Relaxed structures from a DFT study of one H2 molecule in borosilicate glass with four B to 15 Si (modelled as Si30B8O72)

They can include metastable forms, forms that only their symmetry keeps from distorting, and reference structures, such as a clean host or a free molecule. Many lattices were held, and may come from another functional. Learned potentials proposed many of the starting structures, and made any amorphous part.

A cell of the film with one added H2 (8 B, 2 H, 72 O and 30 Si atoms), relaxed in r2SCAN+rVV10:
112
Lattice="11.9836 0.0909 0.2505 0.0905 11.5842 0.0179 0.25 0.0179 11.8101" pbc="T T T"
Si 0.687 1.608 0.221
Si 3.211 8.169 0.174
Si 0.992 10.203 0.187
Si 10.08 10.112 0.296
O 11.066 1.852 0.363
O 8.923 2.756 0.528
O 6.689 7.838 0.536
O 1.085 0.126 0.727
O 2.247 9.353 0.694
O 11.533 9.716 0.935
B 10.091 2.396 1.144
O 1.291 2.721 1.2
Si 8.119 8.089 1.201
O 9.298 11.094 1.34
O 3.434 7.143 1.41
B 9.931 6.078 1.484
O 8.744 6.71 1.76
O 7.94 9.114 2.444
O 10.315 2.607 2.465
O 3.521 2.926 2.533
O 10.694 5.586 2.479
Si 1.905 2.99 2.655
Si 8.703 10.51 2.752
Si 3.596 7.367 3.008
O 5.885 3.9 3.051
O 1.471 4.486 3.114
O 5.433 1.296 3.375
O 3.332 8.917 3.359
O 7.685 11.531 3.436
Si 4.815 2.764 3.472
O 5.087 6.956 3.505
B 7.076 4.242 3.645
O 1.386 1.903 3.724
O 8.095 3.345 3.656
O 9.928 10.219 3.737
B 10.752 5.556 3.841
O 2.483 6.514 3.796
Si 9.672 3.076 3.872
O 0.289 11.158 3.986
B 2.108 5.24 4.064
O 5.364 10.38 4.133
Si 6.187 0.13 4.173
O 7.179 5.458 4.259
O 2.925 11.355 4.258
Si 3.812 10.015 4.422
Si 1.414 0.496 4.493
O 10.409 4.395 4.478
O 11.2 6.644 4.528
Si 5.927 6.379 4.763
O 9.925 1.839 4.858
Si 10.989 10.528 4.895
O 4.417 2.996 5.025
O 2.429 4.682 5.273
O 11.46 9.113 5.517
O 6.45 0.469 5.746
O 4.929 5.507 5.69
O 6.549 7.559 5.663
Si 10.787 7.653 5.715
O 9.178 7.804 5.686
Si 3.889 4.281 5.85
O 3.659 9.413 5.922
B 9.805 1.156 6.028
O 1.191 0.731 6.07
O 10.312 11.435 6.076
Si 7.812 8.191 6.441
O 7.622 9.792 6.466
Si 6.747 11.032 7.024
O 9.29 1.772 7.128
O 11.324 7.083 7.121
O 3.776 3.836 7.369
Si 3.874 9.863 7.468
Si 1.466 0.447 7.626
O 5.342 10.52 7.626
O 2.755 10.965 7.844
O 7.925 7.673 7.961
O 7.455 0.217 8.181
O 1.877 1.881 8.244
O 7.125 2.841 8.23
Si 8.221 1.635 8.325
O 1.532 7.266 8.334
O 3.768 8.588 8.447
Si 11.913 7.465 8.567
O 12.181 11.53 8.568
O 6.883 5.415 8.727
Si 3.718 4.361 8.884
O 3.733 5.966 8.873
O 11.495 8.983 8.952
Si 2.949 7.354 9.094
Si 7.496 6.817 9.243
Si 6.6 3.933 9.313
B 1.918 2.468 9.471
O 2.425 3.731 9.624
O 5.032 3.793 9.636
O 11.334 6.381 9.602
Si 11.854 10.391 9.66
O 8.95 1.78 9.775
O 6.371 7.657 10.05
O 9.968 4.177 10.194
O 8.768 6.541 10.199
O 1.187 10.162 10.366
O 1.479 1.762 10.535
Si 10.158 5.763 10.49
O 10.602 10.775 10.641
O 7.42 3.706 10.693
O 2.76 7.503 10.698
Si 8.916 3.071 10.767
H 7.268 10.897 10.815
B 6.092 8.093 11.309
H 6.853 10.909 11.435
O 4.912 8.745 11.543
O 10.613 5.907 12.024
O 9.419 8.794 11.966

A cell of the film with one added H2 (8 B, 2 H, 72 O and 30 Si atoms), relaxed in r2SCAN+rVV10:
112
Lattice="11.9836 0.0909 0.2505 0.0905 11.5842 0.0179 0.25 0.0179 11.8101" pbc="T T T"
Si 0.681 1.619 0.236
Si 3.217 8.19 0.175
Si 0.995 10.218 0.199
Si 10.085 10.12 0.298
O 11.061 1.86 0.38
O 8.923 2.775 0.54
O 6.69 7.869 0.542
O 1.084 0.139 0.745
O 2.252 9.369 0.703
O 11.536 9.728 0.942
B 10.086 2.407 1.16
O 1.288 2.734 1.212
Si 8.123 8.097 1.207
O 9.292 11.101 1.336
O 3.454 7.16 1.407
B 9.929 6.08 1.484
O 8.737 6.709 1.752
O 10.307 2.609 2.482
O 3.526 2.935 2.533
O 10.691 5.596 2.483
O 7.958 9.116 2.457
Si 1.911 3.004 2.662
Si 8.71 10.52 2.756
Si 3.608 7.384 3.005
O 5.886 3.912 3.065
O 1.48 4.502 3.118
O 3.347 8.936 3.349
O 5.438 1.31 3.393
O 7.69 11.539 3.439
Si 4.815 2.776 3.482
O 5.095 6.969 3.51
O 1.397 1.921 3.738
O 8.09 3.345 3.682
B 7.077 4.249 3.662
O 9.942 10.243 3.734
B 10.749 5.565 3.845
O 2.488 6.535 3.788
Si 9.67 3.082 3.891
O 0.304 11.174 3.996
B 2.112 5.263 4.064
O 5.374 10.392 4.145
Si 6.196 0.141 4.184
O 7.185 5.468 4.27
O 2.937 11.369 4.272
Si 3.821 10.025 4.425
Si 1.426 0.512 4.506
O 10.403 4.406 4.484
O 11.204 6.651 4.531
Si 5.933 6.391 4.771
O 9.932 1.851 4.881
Si 11.002 10.54 4.897
O 4.402 3.013 5.03
O 2.426 4.714 5.281
O 11.471 9.12 5.51
O 4.932 5.521 5.697
O 6.556 7.57 5.669
Si 10.796 7.663 5.718
O 9.187 7.815 5.694
O 6.465 0.478 5.756
Si 3.883 4.302 5.856
O 3.663 9.403 5.916
B 9.816 1.158 6.046
O 1.203 0.752 6.082
O 10.325 11.438 6.084
Si 7.82 8.199 6.45
O 7.631 9.8 6.48
Si 6.751 11.036 7.034
O 9.296 1.761 7.15
H 12.064 3.77 7.099
O 11.334 7.098 7.124
O 3.762 3.856 7.373
H 11.433 3.805 7.494
Si 3.877 9.853 7.462
Si 1.478 0.447 7.635
O 5.34 10.521 7.619
O 2.748 10.943 7.838
O 7.929 7.674 7.968
O 7.447 0.217 8.201
O 7.136 2.842 8.236
Si 8.223 1.629 8.343
O 1.924 1.862 8.268
O 1.54 7.255 8.341
O 3.778 8.578 8.441
Si 11.922 7.47 8.572
O 12.187 11.544 8.575
O 6.884 5.415 8.729
Si 3.72 4.361 8.895
O 3.743 5.966 8.902
O 11.518 8.991 8.96
Si 2.955 7.354 9.102
Si 7.495 6.817 9.249
Si 6.605 3.934 9.316
B 1.931 2.463 9.488
O 2.432 3.729 9.639
O 5.037 3.784 9.634
O 11.329 6.39 9.602
Si 11.865 10.402 9.667
O 8.949 1.78 9.794
O 6.37 7.654 10.058
O 9.968 4.18 10.194
O 8.765 6.541 10.208
O 1.195 10.185 10.378
O 1.467 1.77 10.547
Si 10.159 5.766 10.492
O 10.608 10.78 10.644
O 7.421 3.712 10.7
O 2.759 7.524 10.703
Si 8.917 3.078 10.776
B 6.093 8.107 11.311
O 4.915 8.769 11.534
O 10.616 5.906 12.027
O 9.425 8.8 11.97

A cell of the film with one added H2 (8 B, 2 H, 72 O and 30 Si atoms), relaxed in r2SCAN+rVV10:
112
Lattice="11.9836 0.0909 0.2505 0.0905 11.5842 0.0179 0.25 0.0179 11.8101" pbc="T T T"
Si 3.241 8.223 0.096
Si 1.023 10.252 0.116
Si 0.686 1.653 0.152
Si 10.111 10.158 0.23
O 11.063 1.873 0.327
O 8.928 2.799 0.479
O 6.713 7.911 0.455
O 1.117 0.177 0.649
O 2.279 9.404 0.624
O 11.565 9.767 0.869
B 10.089 2.426 1.102
O 1.304 2.767 1.123
Si 8.14 8.14 1.132
O 3.484 7.195 1.327
O 9.319 11.136 1.27
B 9.93 6.11 1.425
O 8.746 6.753 1.69
O 10.311 2.631 2.423
O 10.675 5.604 2.427
O 7.964 9.16 2.379
O 3.542 2.954 2.451
Si 1.926 3.026 2.576
Si 8.73 10.554 2.687
Si 3.631 7.411 2.927
O 5.9 3.939 2.993
O 1.497 4.523 3.037
O 5.458 1.337 3.321
O 3.369 8.961 3.279
Si 4.829 2.801 3.405
O 5.117 6.996 3.435
O 7.716 11.576 3.377
O 1.407 1.937 3.644
O 8.098 3.363 3.629
B 7.09 4.271 3.596
O 2.507 6.558 3.698
O 9.958 10.26 3.666
Si 9.678 3.098 3.834
B 10.752 5.577 3.788
O 0.322 11.187 3.921
B 2.129 5.288 3.981
Si 6.217 0.172 4.115
O 5.397 10.421 4.07
O 7.202 5.493 4.2
O 2.957 11.397 4.188
Si 3.843 10.055 4.348
Si 1.443 0.534 4.422
O 10.416 4.418 4.433
O 11.215 6.664 4.468
Si 5.95 6.417 4.698
O 9.942 1.862 4.817
Si 11.021 10.555 4.826
O 4.411 3.039 4.951
O 2.44 4.746 5.201
O 11.489 9.135 5.439
O 4.947 5.546 5.62
O 6.571 7.596 5.6
O 9.2 7.838 5.622
O 6.478 0.507 5.689
Si 10.809 7.681 5.651
Si 3.895 4.329 5.778
O 3.683 9.443 5.843
O 1.222 0.776 5.998
B 9.836 1.17 5.983
O 10.349 11.451 6.017
Si 7.835 8.228 6.378
O 7.649 9.829 6.402
Si 6.77 11.064 6.965
O 9.33 1.776 7.092
O 11.341 7.118 7.061
O 3.778 3.883 7.295
Si 3.896 9.889 7.39
Si 1.494 0.481 7.553
O 5.364 10.544 7.555
O 2.777 10.991 7.766
O 7.946 7.71 7.899
O 7.471 0.24 8.132
O 1.918 1.907 8.179
O 7.159 2.863 8.165
Si 8.248 1.651 8.279
O 1.551 7.284 8.271
O 3.785 8.613 8.368
Si 11.933 7.496 8.508
O 12.208 11.564 8.492
O 6.918 5.438 8.646
Si 3.74 4.392 8.815
O 3.758 5.997 8.819
O 11.526 9.018 8.891
Si 2.969 7.384 9.027
Si 6.629 3.961 9.238
Si 7.516 6.842 9.173
B 1.93 2.502 9.402
O 11.349 6.417 9.545
O 2.456 3.756 9.566
O 5.06 3.821 9.553
Si 11.884 10.43 9.591
O 8.967 1.806 9.733
O 6.379 7.666 9.98
H 4.263 0.499 10.091
O 9.985 4.208 10.141
O 8.783 6.572 10.137
H 4.55 1.143 10.335
O 1.219 10.206 10.296
Si 10.174 5.796 10.433
O 1.427 1.82 10.451
O 7.435 3.739 10.627
O 2.78 7.551 10.629
O 10.634 10.817 10.573
Si 8.931 3.104 10.714
B 6.111 8.138 11.228
O 4.936 8.804 11.449
O 9.451 8.837 11.903
O 10.623 5.941 11.969

A cell of the film with one added H2 (8 B, 2 H, 72 O and 30 Si atoms), relaxed in r2SCAN+rVV10:
112
Lattice="11.9836 0.0909 0.2505 0.0905 11.5842 0.0179 0.25 0.0179 11.8101" pbc="T T T"
Si 0.685 1.619 0.228
Si 3.179 8.158 0.178
Si 0.988 10.224 0.191
Si 10.068 10.117 0.3
O 11.06 1.822 0.381
O 6.692 7.834 0.512
O 8.931 2.743 0.592
O 1.116 0.144 0.727
O 2.238 9.362 0.69
O 11.525 9.759 0.95
B 10.103 2.361 1.187
O 1.261 2.747 1.21
Si 8.115 8.074 1.192
O 9.253 11.087 1.331
O 3.377 7.141 1.425
B 9.922 6.059 1.479
O 8.734 6.692 1.748
O 7.92 9.094 2.438
O 10.35 2.539 2.511
O 3.505 2.855 2.51
O 10.682 5.568 2.478
Si 1.896 2.983 2.662
Si 8.674 10.493 2.747
Si 3.546 7.383 3.018
O 5.823 3.91 3.067
O 1.51 4.482 3.147
O 5.452 1.308 3.445
O 8.105 3.446 3.444
O 3.298 8.938 3.361
Si 4.779 2.754 3.487
O 5.04 6.977 3.498
O 7.661 11.5 3.456
B 7.05 4.288 3.558
O 1.348 1.91 3.731
O 9.912 10.209 3.716
Si 9.626 3.096 3.85
B 10.729 5.554 3.842
O 2.442 6.541 3.83
O 0.256 11.165 3.99
B 2.093 5.26 4.111
Si 6.182 0.115 4.22
O 7.157 5.504 4.176
O 5.334 10.384 4.176
O 2.898 11.37 4.261
Si 3.775 10.025 4.436
Si 1.382 0.502 4.497
O 10.382 4.395 4.484
O 11.176 6.65 4.519
Si 5.898 6.382 4.734
O 9.71 1.903 4.91
Si 10.948 10.54 4.891
O 4.306 2.99 5.017
O 2.391 4.738 5.345
O 11.405 9.127 5.53
O 4.924 5.485 5.659
O 6.516 7.548 5.654
Si 10.761 7.652 5.715
O 9.149 7.767 5.697
O 6.474 0.433 5.795
H 6.833 3.029 5.867
Si 3.859 4.288 5.869
O 3.601 9.42 5.933
H 7.203 3.664 5.98
O 10.257 11.467 6.045
O 1.159 0.729 6.074
B 9.703 1.174 6.058
Si 7.783 8.142 6.455
O 7.611 9.743 6.515
O 11.314 7.082 7.112
Si 6.74 10.983 7.071
O 9.24 1.729 7.215
O 3.818 3.838 7.392
Si 3.834 9.865 7.479
Si 1.433 0.452 7.63
O 5.315 10.489 7.635
O 2.742 10.994 7.856
O 7.877 7.58 7.96
O 1.822 1.896 8.24
O 7.447 0.129 8.254
O 1.504 7.211 8.348
Si 8.189 1.556 8.425
O 7.043 2.714 8.377
O 3.707 8.592 8.458
Si 11.888 7.437 8.571
O 12.155 11.511 8.563
O 6.883 5.313 8.764
Si 3.706 4.366 8.906
O 3.736 5.971 8.886
O 11.493 8.958 8.972
Si 2.917 7.34 9.105
Si 7.458 6.74 9.256
Si 6.557 3.863 9.409
B 1.878 2.49 9.463
O 2.38 3.757 9.601
O 11.28 6.345 9.58
O 4.981 3.787 9.719
Si 11.839 10.377 9.664
O 8.928 1.726 9.866
O 6.313 7.566 10.051
O 9.918 4.143 10.221
O 8.73 6.511 10.226
O 1.173 10.174 10.371
O 1.462 1.788 10.538
Si 10.124 5.732 10.496
O 10.584 10.763 10.638
O 2.718 7.492 10.707
Si 8.89 3.036 10.835
O 7.385 3.658 10.788
B 6.065 8.045 11.302
O 4.891 8.705 11.544
O 10.609 5.886 12.021
O 9.43 8.782 11.974

A cell of the film with one added H2 (8 B, 2 H, 72 O and 30 Si atoms), relaxed in r2SCAN+rVV10:
112
Lattice="11.3768 0.2237 0.1267 0.2234 11.6565 -0.1698 0.1243 -0.1699 11.7415" pbc="T T T"
O 10.679 2.826 0.155
H 0.873 8.016 0.336
Si 9.309 6.739 0.435
O 10.175 5.383 0.479
Si 6.508 5.693 0.465
O 5.585 2.422 0.643
Si 11.307 4.245 0.641
O 3.481 4.071 0.838
O 10.655 10.858 0.825
O 7.826 6.434 1.001
Si 6.397 1.122 1.191
O 9.965 7.851 1.401
Si 4.84 3.577 1.531
O 7.871 1.564 1.673
O 5.841 4.838 1.668
O 0.421 3.828 2.051
Si 10.923 11.078 2.4
O 5.581 0.515 2.465
O 2.915 0.774 2.525
O 1.053 11.374 2.461
B 2.366 11.379 2.787
O 4.479 2.865 2.937
Si 9.785 8.382 2.914
O 9.559 3.103 3.039
Si 8.67 1.754 3.068
O 10.753 9.648 3.132
O 9.64 0.466 3.223
Si 4.334 1.255 3.168
O 8.249 8.866 3.162
Si 11.03 3.583 3.521
O 2.994 10.415 3.545
O 10.145 7.196 3.941
O 0.376 2.142 4.179
O 6.818 6.909 4.206
O 7.62 1.958 4.303
O 6.847 4.248 4.421
Si 7.349 8.43 4.428
O 10.945 4.802 4.561
O 6.131 9.457 4.666
O 4.331 1.032 4.767
B 2.715 9.977 4.811
B 7.071 3.018 4.985
Si 10.16 6.096 5.115
Si 7.109 5.658 5.199
O 1.435 9.743 5.202
B 3.338 1.617 5.498
Si 0.608 1.484 5.636
O 8.685 5.624 5.583
O 2.152 0.953 5.658
O 3.709 9.745 5.708
O 8.289 8.385 5.759
O 11.094 0.385 6.045
O 3.47 2.899 5.955
Si 5.271 9.673 6.032
O 6.732 2.88 6.306
Si 0.398 10.335 6.272
O 10.95 6.669 6.398
O 6.205 5.87 6.53
O 10.553 9.531 6.456
O 0.337 2.598 6.769
O 5.755 11.017 6.802
Si 9.057 9.188 6.921
O 5.572 8.41 7.015
O 3.664 6.661 7.072
O 8.342 10.609 7.121
B 3.834 3.171 7.238
O 9.116 2.797 7.34
B 2.988 5.533 7.43
Si 5.26 6.867 7.391
O 1.65 5.502 7.583
Si 7.537 2.607 7.668
O 3.732 4.42 7.723
Si 11.487 6.142 7.831
O 1.015 10.47 7.757
Si 7.035 11.261 7.772
Si 10.557 3.227 7.946
O 4.28 2.142 8.028
O 7.156 1.144 8.203
O 10.63 4.817 8.236
O 9.011 8.324 8.291
O 7.111 3.651 8.836
O 2.304 0.696 8.929
O 5.476 6.609 8.977
O 11.303 7.298 8.954
Si 1.91 10.887 9.021
O 3.131 9.862 9.23
O 6.737 10.554 9.192
O 10.803 2.418 9.316
Si 3.601 1.55 9.37
Si 10.007 8.086 9.552
O 4.678 0.639 10.133
B 7.542 3.655 10.134
B 3.873 9.198 10.159
O 10.36 9.512 10.217
O 3.096 2.74 10.303
Si 4.587 6.583 10.338
O 3.628 7.879 10.347
O 3.568 5.331 10.379
O 1.021 10.893 10.376
Si 5.816 11.047 10.415
Si 9.947 2.078 10.648
O 8.498 2.777 10.568
O 9.746 0.479 10.742
O 9.322 7.14 10.668
O 4.874 9.81 10.867
O 6.995 4.55 10.981
Si 10.87 10.845 10.97
Si 2.897 4.084 11.145
O 1.317 4.317 11.364
H 1.491 7.695 11.538
O 5.559 6.587 11.628
O 6.797 11.493 11.613

A cell of the film with one added H2 (8 B, 2 H, 72 O and 30 Si atoms), relaxed in r2SCAN+rVV10:
112
Lattice="11.3768 0.2237 0.1267 0.2234 11.6565 -0.1698 0.1243 -0.1699 11.7415" pbc="T T T"
O 10.679 2.822 0.166
Si 9.317 6.744 0.436
O 10.169 5.378 0.487
Si 6.513 5.709 0.469
O 5.59 2.437 0.645
Si 11.304 4.243 0.651
O 3.489 4.089 0.843
O 10.655 10.873 0.828
O 7.83 6.458 1
Si 6.399 1.134 1.193
O 9.991 7.854 1.394
Si 4.848 3.592 1.536
O 7.872 1.574 1.68
O 5.854 4.849 1.674
O 0.421 3.832 2.062
Si 10.922 11.088 2.405
O 5.578 0.526 2.463
O 2.912 0.79 2.527
O 1.053 11.383 2.463
B 2.368 11.39 2.784
O 4.483 2.879 2.94
Si 9.795 8.384 2.907
O 9.558 3.111 3.049
Si 8.667 1.764 3.077
O 10.751 9.657 3.134
O 9.637 0.474 3.23
Si 4.334 1.268 3.169
O 8.254 8.856 3.152
Si 11.029 3.587 3.532
O 2.997 10.424 3.537
H 3.042 7.319 3.66
O 10.153 7.197 3.936
O 0.374 2.146 4.19
O 6.811 6.92 4.224
O 7.616 1.971 4.309
O 6.843 4.261 4.443
H 2.965 7.199 4.393
Si 7.355 8.44 4.427
O 10.944 4.805 4.573
O 6.143 9.476 4.662
O 4.333 1.043 4.767
B 2.722 9.986 4.805
B 7.068 3.027 4.998
Si 10.162 6.105 5.117
Si 7.108 5.673 5.218
O 1.444 9.752 5.201
B 3.342 1.626 5.503
Si 0.613 1.491 5.647
O 8.687 5.64 5.591
O 2.157 0.962 5.664
O 3.719 9.775 5.706
O 8.301 8.403 5.755
O 3.477 2.905 5.965
Si 5.28 9.694 6.026
O 11.101 0.39 6.059
O 6.73 2.88 6.318
Si 0.41 10.34 6.278
O 10.956 6.683 6.396
O 10.564 9.538 6.464
O 6.213 5.887 6.557
O 0.343 2.603 6.78
O 5.769 11.034 6.801
Si 9.067 9.197 6.925
O 5.573 8.428 7.007
O 3.664 6.674 7.061
O 8.352 10.617 7.135
B 3.842 3.182 7.246
O 9.12 2.806 7.342
B 2.994 5.543 7.425
Si 5.255 6.89 7.399
O 1.655 5.505 7.573
Si 7.542 2.612 7.678
O 3.744 4.435 7.723
Si 11.495 6.152 7.827
O 1.033 10.468 7.761
Si 7.042 11.269 7.782
O 4.288 2.158 8.041
Si 10.559 3.238 7.951
O 7.167 1.15 8.219
O 10.634 4.83 8.232
O 9.02 8.33 8.293
O 7.12 3.659 8.845
O 2.31 0.703 8.935
O 5.443 6.656 8.992
O 11.316 7.306 8.951
Si 1.92 10.893 9.028
O 3.142 9.87 9.249
O 6.73 10.556 9.197
O 10.797 2.437 9.326
Si 3.605 1.56 9.378
Si 10.017 8.089 9.551
O 4.681 0.648 10.14
B 7.548 3.665 10.144
B 3.865 9.21 10.197
O 10.374 9.511 10.226
O 3.098 2.748 10.314
O 3.556 5.343 10.382
Si 4.564 6.605 10.359
O 3.6 7.898 10.413
O 1.025 10.901 10.38
Si 5.816 11.054 10.424
O 8.494 2.779 10.586
O 9.748 0.483 10.736
Si 9.945 2.083 10.656
O 9.336 7.137 10.665
O 4.872 9.825 10.896
O 7.007 4.569 10.983
Si 10.872 10.852 10.972
Si 2.895 4.093 11.152
O 1.315 4.318 11.377
O 5.552 6.593 11.638
O 6.805 11.507 11.614

A cell of the film with one added H2 (8 B, 2 H, 72 O and 30 Si atoms), relaxed in r2SCAN+rVV10:
112
Lattice="11.3768 0.2237 0.1267 0.2234 11.6565 -0.1698 0.1243 -0.1699 11.7415" pbc="T T T"
O 10.649 2.812 0.158
Si 9.316 6.736 0.424
O 10.177 5.376 0.479
Si 6.505 5.7 0.462
O 5.572 2.425 0.637
Si 11.297 4.225 0.638
O 3.481 4.094 0.848
O 10.644 10.878 0.825
O 7.828 6.443 0.986
H 1.813 7.227 1.051
Si 6.388 1.127 1.187
O 9.98 7.854 1.38
Si 4.841 3.585 1.532
O 7.859 1.574 1.675
O 5.855 4.835 1.669
H 2.015 6.844 1.659
O 0.416 3.808 2.047
Si 10.911 11.088 2.402
O 5.567 0.517 2.456
O 2.901 0.789 2.526
O 1.041 11.384 2.466
B 2.356 11.391 2.785
O 4.479 2.872 2.937
Si 9.79 8.379 2.895
O 9.548 3.108 3.048
Si 8.655 1.762 3.072
O 8.249 8.848 3.146
O 10.743 9.654 3.126
O 9.624 0.471 3.228
Si 4.326 1.262 3.165
Si 11.024 3.579 3.523
O 2.989 10.425 3.536
O 10.154 7.193 3.921
O 0.365 2.139 4.186
O 6.803 6.919 4.224
O 7.599 1.969 4.3
O 6.83 4.261 4.438
Si 7.357 8.435 4.425
O 10.95 4.804 4.555
O 6.153 9.477 4.67
O 4.326 1.037 4.764
B 2.722 9.988 4.806
B 7.052 3.025 4.99
Si 10.163 6.1 5.103
Si 7.106 5.669 5.215
O 1.447 9.75 5.207
B 3.336 1.624 5.499
Si 0.606 1.487 5.644
O 8.688 5.63 5.572
O 2.151 0.961 5.663
O 8.31 8.388 5.747
O 3.724 9.764 5.697
O 3.472 2.905 5.957
Si 5.283 9.689 6.031
O 11.096 0.385 6.057
O 6.713 2.876 6.309
Si 0.41 10.338 6.281
O 10.953 6.676 6.385
O 10.57 9.529 6.466
O 6.223 5.884 6.561
O 0.335 2.6 6.777
O 5.764 11.027 6.81
Si 9.07 9.191 6.916
O 5.574 8.422 7.012
O 3.669 6.664 7.054
O 8.352 10.614 7.103
B 3.838 3.177 7.239
O 9.108 2.822 7.322
B 2.994 5.537 7.418
Si 5.257 6.883 7.4
O 1.654 5.504 7.563
Si 7.534 2.613 7.664
O 3.738 4.427 7.722
Si 11.493 6.15 7.816
O 1.03 10.475 7.765
Si 7.053 11.265 7.771
Si 10.547 3.24 7.942
O 4.286 2.148 8.027
O 7.179 1.147 8.203
O 10.633 4.83 8.229
O 9.015 8.335 8.29
O 7.106 3.654 8.833
O 2.309 0.707 8.944
O 11.314 7.308 8.938
O 5.437 6.647 8.994
Si 1.915 10.898 9.034
O 6.771 10.551 9.191
O 10.769 2.432 9.316
O 3.135 9.873 9.255
Si 3.619 1.55 9.372
Si 10.015 8.085 9.544
O 4.697 0.624 10.112
B 7.527 3.656 10.133
B 3.868 9.202 10.184
O 10.376 9.501 10.229
O 3.141 2.738 10.322
O 3.542 5.34 10.381
Si 4.554 6.599 10.36
O 3.589 7.893 10.405
O 1.015 10.907 10.382
Si 5.836 11.038 10.407
Si 9.919 2.073 10.646
O 8.465 2.763 10.578
O 9.73 0.471 10.723
O 9.336 7.126 10.652
O 4.899 9.798 10.862
O 6.987 4.562 10.971
Si 10.863 10.85 10.969
Si 2.897 4.082 11.151
O 1.309 4.273 11.353
O 5.541 6.585 11.64
O 6.804 11.497 11.611

A cell of the film with one added H2 (8 B, 2 H, 72 O and 30 Si atoms), relaxed in r2SCAN+rVV10:
112
Lattice="11.3768 0.2237 0.1267 0.2234 11.6565 -0.1698 0.1243 -0.1699 11.7415" pbc="T T T"
O 10.669 2.821 0.177
Si 9.309 6.744 0.442
O 10.16 5.377 0.496
Si 6.509 5.705 0.476
O 5.582 2.432 0.651
Si 11.295 4.242 0.663
O 10.65 10.875 0.841
O 3.481 4.085 0.855
O 7.822 6.46 1.009
Si 6.391 1.129 1.197
O 9.983 7.856 1.398
Si 4.843 3.588 1.543
O 7.863 1.567 1.689
O 5.85 4.843 1.679
O 0.409 3.829 2.073
Si 10.912 11.085 2.419
O 5.568 0.518 2.463
O 2.901 0.792 2.538
O 1.04 11.388 2.482
B 2.355 11.394 2.798
O 4.48 2.873 2.948
Si 9.787 8.38 2.913
Si 8.656 1.757 3.087
O 9.551 3.101 3.062
O 10.747 9.651 3.144
O 9.623 0.465 3.246
Si 4.328 1.261 3.174
O 8.248 8.857 3.161
Si 11.02 3.582 3.545
O 2.988 10.428 3.549
O 10.142 7.189 3.937
H 3.035 5.718 4.14
O 0.372 2.145 4.203
H 3.325 5.034 4.205
O 6.801 6.922 4.227
O 7.6 1.97 4.314
O 6.823 4.26 4.441
Si 7.35 8.439 4.435
O 10.929 4.799 4.586
O 6.142 9.478 4.675
O 4.331 1.034 4.772
B 2.715 9.99 4.818
B 7.056 3.03 5.001
Si 10.145 6.101 5.123
Si 7.091 5.67 5.22
O 1.438 9.753 5.214
B 3.344 1.621 5.51
O 8.67 5.633 5.593
O 2.157 0.961 5.676
Si 0.613 1.492 5.66
O 3.714 9.763 5.711
O 8.297 8.394 5.762
O 3.485 2.901 5.967
Si 5.275 9.691 6.038
O 11.101 0.393 6.077
O 6.73 2.892 6.324
Si 0.404 10.34 6.291
O 10.932 6.686 6.402
O 10.556 9.54 6.469
O 6.196 5.884 6.557
O 0.347 2.606 6.793
O 5.755 11.034 6.811
Si 9.059 9.197 6.929
O 5.57 8.426 7.02
O 3.652 6.682 7.076
O 8.34 10.618 7.124
O 9.122 2.802 7.347
B 3.833 3.184 7.252
B 2.98 5.548 7.423
Si 5.245 6.888 7.406
O 1.641 5.509 7.565
Si 7.543 2.616 7.682
O 3.727 4.438 7.723
Si 11.481 6.154 7.829
O 1.024 10.46 7.776
Si 7.036 11.272 7.781
Si 10.558 3.239 7.96
O 4.274 2.162 8.053
O 7.161 1.154 8.216
O 10.625 4.831 8.239
O 9.012 8.34 8.304
O 2.302 0.696 8.944
O 7.124 3.662 8.85
O 5.438 6.646 8.998
O 11.306 7.308 8.955
Si 1.916 10.885 9.04
O 6.738 10.56 9.198
O 10.796 2.441 9.337
O 3.142 9.864 9.251
Si 3.595 1.555 9.388
Si 10.009 8.09 9.559
O 4.674 0.64 10.143
B 7.549 3.662 10.15
B 3.866 9.2 10.195
O 10.37 9.506 10.242
O 3.087 2.738 10.33
O 3.549 5.334 10.39
Si 4.557 6.596 10.364
O 3.594 7.891 10.415
O 1.028 10.888 10.396
Si 5.816 11.049 10.423
O 8.487 2.765 10.589
O 9.753 0.478 10.741
Si 9.942 2.079 10.664
O 9.328 7.134 10.67
O 4.882 9.809 10.885
O 7.015 4.566 10.993
Si 10.873 10.847 10.985
Si 2.887 4.088 11.165
O 1.307 4.315 11.389
O 5.546 6.584 11.642
O 6.8 11.503 11.616
